Relaxed crystal structures

EuFe2As2 (I4/mmm), relaxed in PBE:
{"group": "I4/mmm", "cell": {"a": 3.971, "c": 10.793}, "sites": [["Eu", "2a", 0, 0, 0], ["Fe", "4d", 0, 0.5, 0.25], ["As", "4e", 0, 0, 0.3593]]}

LaFe2Ge2 (I4/mmm), relaxed in PBE:
{"group": "I4/mmm", "cell": {"a": 4.159, "c": 10.212}, "sites": [["La", "2a", 0, 0, 0], ["Fe", "4d", 0, 0.5, 0.25], ["Ge", "4e", 0, 0, 0.3614]]}

CaFe2B2 (I4/mmm), relaxed in PBE:
{"group": "I4/mmm", "cell": {"a": 3.649, "c": 9.869}, "sites": [["Ca", "2a", 0, 0, 0], ["Fe", "4d", 0, 0.5, 0.25], ["B", "4e", 0, 0, 0.3256]]}

YMn2B2 (I4/mmm), relaxed in PBE:
{"group": "I4/mmm", "cell": {"a": 3.508, "c": 9.799}, "sites": [["Y", "2a", 0, 0, 0], ["Mn", "4d", 0, 0.5, 0.25], ["B", "4e", 0, 0, 0.3758]]}

LaMn2B2 (I4/mmm), relaxed in PBE:
{"group": "I4/mmm", "cell": {"a": 3.746, "c": 10.252}, "sites": [["La", "2a", 0, 0, 0], ["Mn", "4d", 0, 0.5, 0.25], ["B", "4e", 0, 0, 0.3305]]}

CaFe2Si2 (I4/mmm), relaxed in PBE:
{"group": "I4/mmm", "cell": {"a": 3.92, "c": 10.004}, "sites": [["Ca", "2a", 0, 0, 0], ["Fe", "4d", 0, 0.5, 0.25], ["Si", "4e", 0, 0, 0.3683]]}

SrFe2Ge2 (I4/mmm), relaxed in PBE:
{"group": "I4/mmm", "cell": {"a": 4.188, "c": 10.593}, "sites": [["Sr", "2a", 0, 0, 0], ["Fe", "4d", 0, 0.5, 0.25], ["Ge", "4e", 0, 0, 0.3563]]}

KCo2Se2 (I4/mmm), relaxed in PBE:
{"group": "I4/mmm", "cell": {"a": 3.886, "c": 13.334}, "sites": [["K", "2a", 0, 0, 0], ["Co", "4d", 0, 0.5, 0.25], ["Se", "4e", 0, 0, 0.349]]}
